Relaxed structures from a DFT study of the reaction Mg(C5H5)2(g) → MgC5H5* + C5H5* (dissociative adsorption; MgC5H5 goes to the Ga atom and C5H5 to the As atom) at two top atoms that surface each other across a trough (bare Ga and bare As) on clean GaAs(110)

They can include metastable forms and reference structures, such as a clean host or a free molecule. Learned potentials proposed many of the starting structures, and made any amorphous part.

A slab (As30C10Ga30H22Mg), relaxed in r2SCAN+rVV10 with the first 24 atoms held:
93
Lattice="11.9806 0 0 0 11.2954 0 0 0 27.5" pbc="T T F"
H 0 0.529 6.033
H 3.994 0.529 6.033
H 7.987 0.529 6.033
H 1.997 3.73 6
H 5.99 3.73 6
H 9.984 3.73 6
H 0 6.176 6.033
H 3.994 6.176 6.033
H 7.987 6.176 6.033
H 1.997 9.378 6
H 5.99 9.378 6
H 9.984 9.378 6
As 0 1.412 7.282
As 3.994 1.412 7.282
As 7.987 1.412 7.282
Ga 1.997 2.824 7.282
Ga 5.99 2.824 7.282
Ga 9.984 2.824 7.282
As 0 7.06 7.282
As 3.994 7.06 7.282
As 7.987 7.06 7.282
Ga 1.997 8.472 7.282
Ga 5.99 8.472 7.282
Ga 9.984 8.472 7.282
Ga 0.006 5.567 9.239
Ga 3.985 5.569 9.238
Ga 7.988 5.568 9.237
Ga 0.001 11.226 9.241
Ga 3.992 11.224 9.24
Ga 7.988 11.222 9.243
As 1.997 4.147 9.312
As 5.987 4.161 9.293
As 9.984 4.162 9.289
As 1.996 9.811 9.289
As 5.99 9.81 9.29
As 9.986 9.811 9.291
Ga 1.987 8.372 11.242
Ga 5.998 8.369 11.244
As 3.99 1.32 11.262
As 7.991 1.326 11.265
As 11.979 1.329 11.256
Ga 1.994 2.749 11.315
Ga 5.99 2.739 11.263
Ga 9.987 2.751 11.264
As 3.991 6.96 11.26
As 7.996 6.957 11.258
As 11.976 6.953 11.265
Ga 9.986 8.386 11.256
As 5.989 4.199 13.248
As 1.954 9.823 13.222
As 6.006 9.811 13.227
As 9.989 9.825 13.245
As 1.997 4.136 13.33
As 9.996 4.173 13.27
Ga 0.028 5.585 13.333
Ga 3.956 5.592 13.324
Ga 8.001 5.597 13.327
Ga 3.98 11.163 13.253
Ga 7.992 11.241 13.317
Ga 11.966 11.286 13.323
Ga 10.015 2.33 14.833
Ga 6.059 2.375 14.806
Ga 1.971 8.014 14.797
Ga 6 7.997 14.8
Ga 9.974 8.002 14.818
Ga 1.982 2.594 15.249
As 3.996 1.218 15.263
As 3.983 6.854 15.446
As 0.011 1.135 15.473
As 8.006 1.148 15.487
As 7.983 6.803 15.488
As 11.973 6.819 15.485
H 1.537 4.477 16.808
H 6.256 9.857 16.916
H 4.207 4.541 16.985
C 2.157 3.647 17.149
C 3.555 3.824 17.461
H 3.875 8.834 17.697
Mg 4.152 0.591 17.779
C 5.698 10.116 17.807
C 1.663 2.657 18.075
H 0.637 2.33 18.153
C 4.443 9.6 18.207
C 3.9 2.952 18.473
H 7.036 0.333 18.744
C 6.112 11.071 18.768
C 2.715 2.212 18.856
H 4.868 2.898 18.959
C 4.081 10.232 19.425
H 2.629 1.534 19.696
C 5.113 11.137 19.773
H 3.188 10.031 20
H 5.142 0.463 20.656

A slab (As30C10Ga30H22Mg), relaxed in r2SCAN+rVV10 with the first 24 atoms held:
93
Lattice="11.9806 0 0 0 11.2954 0 0 0 27.5" pbc="T T F"
H 0 0.529 6.033
H 3.994 0.529 6.033
H 7.987 0.529 6.033
H 1.997 3.73 6
H 5.99 3.73 6
H 9.984 3.73 6
H 0 6.176 6.033
H 3.994 6.176 6.033
H 7.987 6.176 6.033
H 1.997 9.378 6
H 5.99 9.378 6
H 9.984 9.378 6
As 0 1.412 7.282
As 3.994 1.412 7.282
As 7.987 1.412 7.282
Ga 1.997 2.824 7.282
Ga 5.99 2.824 7.282
Ga 9.984 2.824 7.282
As 0 7.06 7.282
As 3.994 7.06 7.282
As 7.987 7.06 7.282
Ga 1.997 8.472 7.282
Ga 5.99 8.472 7.282
Ga 9.984 8.472 7.282
Ga 3.998 5.57 9.24
Ga 7.983 5.571 9.24
Ga 11.979 5.571 9.239
Ga 0 11.223 9.244
Ga 3.992 11.223 9.243
Ga 7.987 11.224 9.244
As 1.997 4.165 9.289
As 5.99 4.155 9.299
As 9.982 4.162 9.294
As 1.996 9.807 9.293
As 5.99 9.811 9.288
As 9.984 9.809 9.29
Ga 5.988 8.382 11.249
Ga 9.985 8.376 11.248
As 0.001 1.329 11.264
As 3.99 1.327 11.26
As 7.986 1.321 11.266
Ga 1.998 2.75 11.261
Ga 5.991 2.742 11.28
Ga 9.978 2.745 11.269
As 3.997 6.953 11.271
As 7.985 6.959 11.267
As 11.979 6.951 11.269
Ga 1.996 8.372 11.255
As 1.999 9.824 13.233
As 5.978 9.847 13.219
As 9.982 9.836 13.218
As 5.999 4.13 13.294
As 2.003 4.171 13.271
As 9.972 4.164 13.285
Ga 4.018 5.576 13.335
Ga 7.966 5.588 13.332
Ga 11.976 5.579 13.336
Ga 0.003 11.239 13.312
Ga 3.984 11.266 13.324
Ga 7.981 11.252 13.328
Ga 2.007 2.32 14.821
Ga 9.976 2.301 14.83
Ga 1.977 8.008 14.805
Ga 5.973 8.039 14.79
Ga 9.999 8.028 14.79
Ga 6.02 2.451 15.084
As 0.008 1.133 15.478
As 3.992 1.128 15.479
As 8.003 1.087 15.494
As 3.986 6.842 15.474
As 11.97 6.814 15.485
As 7.984 6.879 15.453
H 5.707 4.741 16.292
H 8.299 4.372 16.938
C 6.094 3.989 16.971
C 7.457 3.889 17.411
H 4.223 3.127 17.858
C 5.296 3.236 17.899
H 6.232 7.944 18.293
C 7.49 3.061 18.542
C 6.153 2.657 18.843
H 8.378 2.744 19.069
Mg 6.281 5.029 19.059
H 3.926 6.906 19.193
C 6.116 7.322 19.169
H 5.861 1.991 19.641
C 4.897 6.773 19.645
C 7.154 6.918 20.046
H 8.197 7.184 19.958
C 5.183 6.03 20.82
C 6.578 6.118 21.067
H 4.462 5.503 21.428
H 7.105 5.673 21.899

A slab (As30C10Ga30H22Mg), relaxed in r2SCAN+rVV10 with the first 24 atoms held:
93
Lattice="11.9806 0 0 0 11.2954 0 0 0 27.5" pbc="T T F"
H 0 0.529 6.033
H 3.994 0.529 6.033
H 7.987 0.529 6.033
H 1.997 3.73 6
H 5.99 3.73 6
H 9.984 3.73 6
H 0 6.176 6.033
H 3.994 6.176 6.033
H 7.987 6.176 6.033
H 1.997 9.378 6
H 5.99 9.378 6
H 9.984 9.378 6
As 0 1.412 7.282
As 3.994 1.412 7.282
As 7.987 1.412 7.282
Ga 1.997 2.824 7.282
Ga 5.99 2.824 7.282
Ga 9.984 2.824 7.282
As 0 7.06 7.282
As 3.994 7.06 7.282
As 7.987 7.06 7.282
Ga 1.997 8.472 7.282
Ga 5.99 8.472 7.282
Ga 9.984 8.472 7.282
Ga 3.992 5.577 9.242
Ga 7.993 5.579 9.247
Ga 11.978 5.577 9.246
Ga 0.001 11.217 9.238
Ga 4 11.215 9.237
Ga 7.982 11.215 9.236
As 1.995 4.161 9.288
As 5.992 4.166 9.285
As 9.985 4.156 9.297
As 1.998 9.809 9.298
As 5.991 9.8 9.301
As 9.985 9.815 9.288
Ga 1.986 2.718 11.239
Ga 6.002 2.727 11.236
As 3.996 1.311 11.264
As 7.985 1.294 11.27
As 11.976 1.296 11.274
Ga 9.979 2.724 11.263
As 3.997 6.974 11.257
As 7.999 6.987 11.259
As 11.976 6.984 11.263
Ga 2.002 8.394 11.277
Ga 5.993 8.394 11.288
Ga 9.985 8.412 11.267
As 1.994 4.207 13.183
As 6.026 4.237 13.171
As 9.972 4.182 13.238
Ga 4.009 5.612 13.315
Ga 11.966 5.601 13.311
Ga 8.006 5.665 13.343
As 5.985 9.735 13.323
As 2.007 9.789 13.314
As 9.974 9.818 13.291
Ga 0.01 11.218 13.342
Ga 4.03 11.184 13.288
Ga 7.946 11.209 13.333
Ga 1.913 2.447 14.785
Ga 10.002 2.369 14.813
Ga 6.092 2.474 14.76
Ga 2.006 7.895 14.849
Ga 9.948 7.965 14.853
Ga 5.911 8.145 15.232
As 4.016 1.364 15.3
As 0.01 1.169 15.5
As 7.994 1.192 15.476
As 3.968 6.668 15.486
As 7.96 6.792 15.51
As 11.951 6.766 15.486
H 3.517 9.96 16.377
H 6.29 10.334 16.397
C 5.694 9.567 16.895
C 4.243 9.632 17.112
Mg 4.59 0.483 17.75
C 6.214 8.811 18.002
H 6.302 3.024 18.076
H 7.266 8.65 18.19
C 3.955 8.843 18.224
H 3.68 3.302 18.579
H 2.961 8.603 18.575
C 5.691 2.348 18.657
C 5.162 8.35 18.77
C 4.312 2.499 18.932
H 7.156 0.792 19.307
C 6.145 1.172 19.312
H 5.243 7.715 19.641
C 3.906 1.416 19.754
C 5.044 0.601 19.997
H 2.915 1.259 20.155
H 5.066 10.996 20.593
